Relaxed surfaces of Pd4AsS7 (P1)

Miller indices refer to the conventional cell with roughly a = 5.5 Å, b = 5.6 Å, c = 7.5 Å, alpha = 90.0°, beta = 90.0°, gamma = 90.0°. A slab's termination, or an adsorbate's site, needn't be the most stable one. Unless it was free, the lattice is the bulk crystal's, which may come from another functional.

A (001) slab (2 As, 8 Pd and 14 S atoms), relaxed in r2SCAN with the first 12 atoms held:
24
Lattice="5.6045 0 0 -0.0304 5.6724 0 0 0 26.1502" pbc="T T F"
S 0.488 2.029 5.827
S 2.073 4.862 5.829
Pd 2.673 2.668 6.442
Pd 5.509 5.508 6.526
S 3.299 0.46 6.978
S 4.886 3.278 6.989
As 0.468 0.361 9.287
S 2.042 3.191 9.452
Pd 5.451 2.576 10.019
Pd 2.659 5.385 9.992
S 3.254 1.907 10.562
S 4.864 4.784 10.687
S 0.381 1.86 12.877
S 1.994 4.695 12.899
Pd 2.593 2.477 13.468
Pd 5.397 5.313 13.573
S 3.186 0.259 14.075
S 4.793 3.068 14.062
As 0.349 0.145 16.244
S 1.917 2.966 16.386
Pd 5.293 2.368 16.881
Pd 2.562 5.165 16.863
S 3.13 1.677 17.503
S 4.735 4.551 17.609

A (001) slab with H added as an adsorbate (4 As, 1 H, 16 Pd and 28 S atoms), relaxed in r2SCAN with the first 24 atoms held:
49
Lattice="5.5741 5.6724 0 -5.6349 5.6724 0 0 0 26.1502" pbc="T T F"
S 0.488 2.029 5.827
S -3.532 4.862 5.829
S 2.073 4.862 5.829
S 0.458 7.701 5.827
Pd -2.962 8.341 6.442
Pd 2.643 8.341 6.442
Pd -0.095 5.508 6.526
Pd -0.126 11.18 6.526
S -0.719 3.278 6.989
S -2.336 6.133 6.978
S 3.269 6.133 6.978
S -0.749 8.95 6.989
As -5.167 6.034 9.287
As 0.437 6.034 9.287
S 2.042 3.191 9.452
S 2.012 8.864 9.452
Pd -0.153 2.576 10.019
Pd -2.945 5.385 9.992
Pd 2.659 5.385 9.992
Pd -0.183 8.249 10.019
S -2.381 7.579 10.562
S 3.223 7.579 10.562
S -0.741 4.784 10.687
S -0.771 10.456 10.687
S 2.034 4.705 12.944
S 0.374 7.57 12.939
S 0.402 1.854 12.967
S -3.623 4.7 12.994
Pd -0.211 5.317 13.452
Pd -3.025 8.162 13.533
Pd 2.579 8.16 13.557
Pd -0.229 11 13.691
S -0.789 3.113 14.099
S -2.403 5.951 14.092
S 3.149 5.949 14.177
S -0.824 8.743 14.17
H 0.106 5.564 15.382
As -5.141 5.938 16.372
S 2.046 3.098 16.622
S 1.991 8.727 16.626
As 0.454 5.924 16.869
Pd -0.178 2.472 17.086
Pd -2.922 5.255 17.08
Pd 2.702 5.261 17.199
Pd -0.212 8.161 17.224
S -2.398 7.448 17.734
S 3.254 7.453 17.737
S -0.741 10.361 17.779
S -0.843 4.554 18.012

A (001) slab with H added as an adsorbate (4 As, 1 H, 16 Pd and 28 S atoms), relaxed in r2SCAN with the first 24 atoms held:
49
Lattice="5.5741 5.6724 0 -5.6349 5.6724 0 0 0 26.1502" pbc="T T F"
S 0.488 2.029 5.827
S -3.532 4.862 5.829
S 2.073 4.862 5.829
S 0.458 7.701 5.827
Pd -2.962 8.341 6.442
Pd 2.643 8.341 6.442
Pd -0.095 5.508 6.526
Pd -0.126 11.18 6.526
S -0.719 3.278 6.989
S -2.336 6.133 6.978
S 3.269 6.133 6.978
S -0.749 8.95 6.989
As -5.167 6.034 9.287
As 0.437 6.034 9.287
S 2.042 3.191 9.452
S 2.012 8.864 9.452
Pd -0.153 2.576 10.019
Pd -2.945 5.385 9.992
Pd 2.659 5.385 9.992
Pd -0.183 8.249 10.019
S -2.381 7.579 10.562
S 3.223 7.579 10.562
S -0.741 4.784 10.687
S -0.771 10.456 10.687
S 0.375 1.834 12.874
S -3.603 4.661 12.905
S 2.001 4.679 12.904
S 0.372 7.504 12.882
Pd -3.016 8.11 13.412
Pd 2.575 8.119 13.498
Pd -0.193 5.283 13.579
Pd -0.229 10.957 13.567
S -0.821 8.714 14.048
S -0.788 3.04 14.082
S -2.435 5.9 14.061
S 3.168 5.898 14.089
H 2.184 2.727 15.262
As -5.288 5.803 16.253
As 0.321 5.814 16.273
S 1.889 8.642 16.419
S 1.891 2.994 16.67
Pd -0.322 2.356 16.932
Pd -3.05 5.16 16.927
Pd -0.321 8.041 16.935
Pd 2.572 5.181 16.951
S -2.441 7.299 17.594
S 3.093 7.361 17.554
S -0.872 4.553 17.673
S -0.873 10.233 17.671

A (001) slab with S added as an adsorbate (4 As, 16 Pd and 29 S atoms), relaxed in r2SCAN with the first 24 atoms held:
49
Lattice="5.5741 5.6724 0 -5.6349 5.6724 0 0 0 26.1502" pbc="T T F"
S 0.488 2.029 5.827
S -3.532 4.862 5.829
S 2.073 4.862 5.829
S 0.458 7.701 5.827
Pd -2.962 8.341 6.442
Pd 2.643 8.341 6.442
Pd -0.095 5.508 6.526
Pd -0.126 11.18 6.526
S -0.719 3.278 6.989
S -2.336 6.133 6.978
S 3.269 6.133 6.978
S -0.749 8.95 6.989
As -5.167 6.034 9.287
As 0.437 6.034 9.287
S 2.042 3.191 9.452
S 2.012 8.864 9.452
Pd -0.153 2.576 10.019
Pd -2.945 5.385 9.992
Pd 2.659 5.385 9.992
Pd -0.183 8.249 10.019
S -2.381 7.579 10.562
S 3.223 7.579 10.562
S -0.741 4.784 10.687
S -0.771 10.456 10.687
S -3.581 4.709 12.944
S 0.379 7.535 12.882
S 1.99 4.711 12.965
S 0.375 1.905 13.065
Pd -0.245 10.998 13.429
Pd -3.036 8.173 13.556
Pd 2.566 8.16 13.576
Pd -0.211 5.334 13.697
S -0.808 8.798 14
S 3.212 5.936 14.09
S -2.478 5.957 14.167
S -0.807 3.057 14.34
As 0.349 6.112 16.143
S 1.947 3.178 16.35
S 1.819 8.935 16.395
Pd -0.365 2.62 16.897
Pd 2.536 5.406 16.895
Pd -0.364 8.318 16.884
Pd -3.062 5.417 16.964
S -0.857 4.874 17.516
S -2.486 7.604 17.527
S 2.957 7.628 17.536
As 0.406 0.418 17.578
S 4.48 4.561 18.029
S 0.213 1.886 19.13

A (001) slab with S added as an adsorbate (4 As, 16 Pd and 29 S atoms), relaxed in r2SCAN with the first 24 atoms held:
49
Lattice="5.5741 5.6724 0 -5.6349 5.6724 0 0 0 26.1502" pbc="T T F"
S -0.851 4.567 5.951
S -0.881 10.239 5.951
S -2.485 7.366 6.061
S 3.119 7.366 6.061
Pd -0.291 2.384 6.68
Pd -3.023 5.181 6.697
Pd 2.581 5.181 6.697
Pd -0.321 8.057 6.68
S 1.937 2.983 7.174
S 1.906 8.655 7.174
As -5.266 5.834 7.313
As 0.338 5.834 7.313
S -0.795 3.091 9.508
S -2.426 5.954 9.505
S 3.178 5.954 9.505
S -0.825 8.763 9.508
Pd -0.188 5.33 10.002
Pd -0.219 11.002 10.002
Pd -3.026 8.166 10.105
Pd 2.579 8.166 10.105
S 0.399 1.872 10.687
S -3.599 4.708 10.67
S 2.005 4.708 10.67
S 0.369 7.544 10.687
S -0.725 4.794 12.876
S -0.76 10.471 12.881
S -2.368 7.592 13.015
S 3.241 7.589 13.031
Pd -0.159 8.256 13.535
Pd -0.127 2.587 13.555
Pd -2.936 5.395 13.566
Pd 2.666 5.394 13.581
S 2.062 3.201 14.136
S 2.023 8.878 14.13
As -5.149 6.046 14.285
As 0.444 6.046 14.284
S -0.679 3.299 16.609
S -2.268 6.18 16.59
S 3.297 6.151 16.605
S -0.705 8.967 16.595
Pd -0.06 5.532 17.066
Pd -2.924 8.357 17.131
Pd -0.097 11.209 17.079
Pd 2.686 8.347 17.178
S 2.105 4.877 17.747
S 0.526 2.062 17.782
S -3.537 4.851 17.78
S 0.484 7.713 17.772
S -3.339 5.137 19.679

A (001) slab with S added as an adsorbate (4 As, 16 Pd and 29 S atoms), relaxed in r2SCAN with the first 24 atoms held:
49
Lattice="5.5741 5.6724 0 -5.6349 5.6724 0 0 0 26.1502" pbc="T T F"
S 0.488 2.029 5.827
S -3.532 4.862 5.829
S 2.073 4.862 5.829
S 0.458 7.701 5.827
Pd -2.962 8.341 6.442
Pd 2.643 8.341 6.442
Pd -0.095 5.508 6.526
Pd -0.126 11.18 6.526
S -0.719 3.278 6.989
S -2.336 6.133 6.978
S 3.269 6.133 6.978
S -0.749 8.95 6.989
As -5.167 6.034 9.287
As 0.437 6.034 9.287
S 2.042 3.191 9.452
S 2.012 8.864 9.452
Pd -0.153 2.576 10.019
Pd -2.945 5.385 9.992
Pd 2.659 5.385 9.992
Pd -0.183 8.249 10.019
S -2.381 7.579 10.562
S 3.223 7.579 10.562
S -0.741 4.784 10.687
S -0.771 10.456 10.687
S 0.387 1.844 12.916
S -3.622 4.695 12.898
S 2.015 4.694 12.927
S 0.349 7.541 12.896
Pd -0.222 5.304 13.53
Pd -3.041 8.149 13.488
Pd 2.561 8.147 13.498
Pd -0.239 10.98 13.588
S -0.806 3.067 14.085
S -2.461 5.931 14.071
S 3.165 5.929 14.118
S -0.841 8.742 14.096
As 0.336 5.878 16.099
S 1.969 8.729 16.314
As -5.286 5.823 16.408
S 1.927 3.035 16.536
Pd -2.979 5.264 16.839
Pd -0.262 8.11 16.84
Pd -0.286 2.378 17.025
Pd 2.437 5.259 17.093
S -0.813 4.643 17.521
S -2.42 7.419 17.561
S 3.061 7.472 17.602
S -0.21 10.079 18.164
S 3.68 4.866 19.047

A (001) slab (4 As, 16 Pd and 28 S atoms), relaxed in r2SCAN with the first 24 atoms held:
48
Lattice="5.5741 5.6724 0 -5.6349 5.6724 0 0 0 26.1502" pbc="T T F"
S 0.488 2.029 5.827
S -3.532 4.862 5.829
S 2.073 4.862 5.829
S 0.458 7.701 5.827
Pd -2.962 8.341 6.442
Pd 2.643 8.341 6.442
Pd -0.095 5.508 6.526
Pd -0.126 11.18 6.526
S -0.719 3.278 6.989
S -2.336 6.133 6.978
S 3.269 6.133 6.978
S -0.749 8.95 6.989
As -5.167 6.034 9.287
As 0.437 6.034 9.287
S 2.042 3.191 9.452
S 2.012 8.864 9.452
Pd -0.153 2.576 10.019
Pd -2.945 5.385 9.992
Pd 2.659 5.385 9.992
Pd -0.183 8.249 10.019
S -2.381 7.579 10.562
S 3.223 7.579 10.562
S -0.741 4.784 10.687
S -0.771 10.456 10.687
S 0.382 1.86 12.878
S -3.61 4.696 12.902
S 1.996 4.695 12.899
S 0.352 7.534 12.876
Pd -3.04 8.15 13.469
Pd 2.564 8.15 13.468
Pd -0.205 5.314 13.572
Pd -0.236 10.987 13.576
S -0.808 3.067 14.061
S -2.446 5.931 14.075
S 3.157 5.931 14.075
S -0.838 8.739 14.062
As -5.282 5.817 16.244
As 0.324 5.818 16.24
S 1.922 2.966 16.385
S 1.892 8.64 16.385
Pd -0.305 2.369 16.88
Pd -3.038 5.167 16.862
Pd 2.567 5.166 16.857
Pd -0.337 8.041 16.876
S -2.5 7.351 17.5
S 3.104 7.35 17.5
S -0.864 4.553 17.605
S -0.895 10.223 17.609
